Relaxed crystal structures

Ba2MnPuO6 (Fm-3m), relaxed in r2SCAN+U:
{"group": "Fm-3m", "cell": {"a": 8.372}, "sites": [["Ba", "8c", 0.25, 0.25, 0.25], ["Mn", "4a", 0, 0, 0], ["Pu", "4b", 0.5, 0.5, 0.5], ["O", "24e", 0.2492, 0, 0]]}

Ba2MnReO6 (Fm-3m), relaxed in r2SCAN+U:
{"group": "Fm-3m", "cell": {"a": 8.183}, "sites": [["Ba", "8c", 0.25, 0.25, 0.25], ["Mn", "4a", 0, 0, 0], ["Re", "4b", 0.5, 0.5, 0.5], ["O", "24e", 0.2652, 0, 0]]}

BaLaMn2O6 (Fm-3m), relaxed in r2SCAN+U:
{"group": "Fm-3m", "cell": {"a": 7.82}, "sites": [["Ba", "4a", 0, 0, 0], ["La", "4b", 0.5, 0.5, 0.5], ["Mn", "8c", 0.25, 0.25, 0.25], ["O", "24d", 0, 0.25, 0.25]]}

Ba2MnIrO6 (Fm-3m), relaxed in r2SCAN+U:
{"group": "Fm-3m", "cell": {"a": 8.161}, "sites": [["Ba", "8c", 0.25, 0.25, 0.25], ["Mn", "4a", 0, 0, 0], ["Ir", "4b", 0.5, 0.5, 0.5], ["O", "24e", 0.2622, 0, 0]]}

BaMn2AcO6 (Fm-3m), relaxed in r2SCAN+U:
{"group": "Fm-3m", "cell": {"a": 7.889}, "sites": [["Ba", "4a", 0, 0, 0], ["Ac", "4b", 0.5, 0.5, 0.5], ["Mn", "8c", 0.25, 0.25, 0.25], ["O", "24d", 0, 0.25, 0.25]]}

Ba2MnRuO6 (I4/mmm), relaxed in r2SCAN+U:
{"group": "I4/mmm", "cell": {"a": 5.537, "c": 8.468}, "sites": [["Ba", "4d", 0, 0.5, 0.25], ["Mn", "2a", 0, 0, 0], ["Ru", "2b", 0, 0, 0.5], ["O", "4e", 0, 0, 0.2696], ["O", "8h", 0.2475, 0.2475, 0]]}

Ba2MnRhO6 (Fm-3m), relaxed in r2SCAN+U:
{"group": "Fm-3m", "cell": {"a": 7.989}, "sites": [["Ba", "8c", 0.25, 0.25, 0.25], ["Mn", "4a", 0, 0, 0], ["Rh", "4b", 0.5, 0.5, 0.5], ["O", "24e", 0.2493, 0, 0]]}
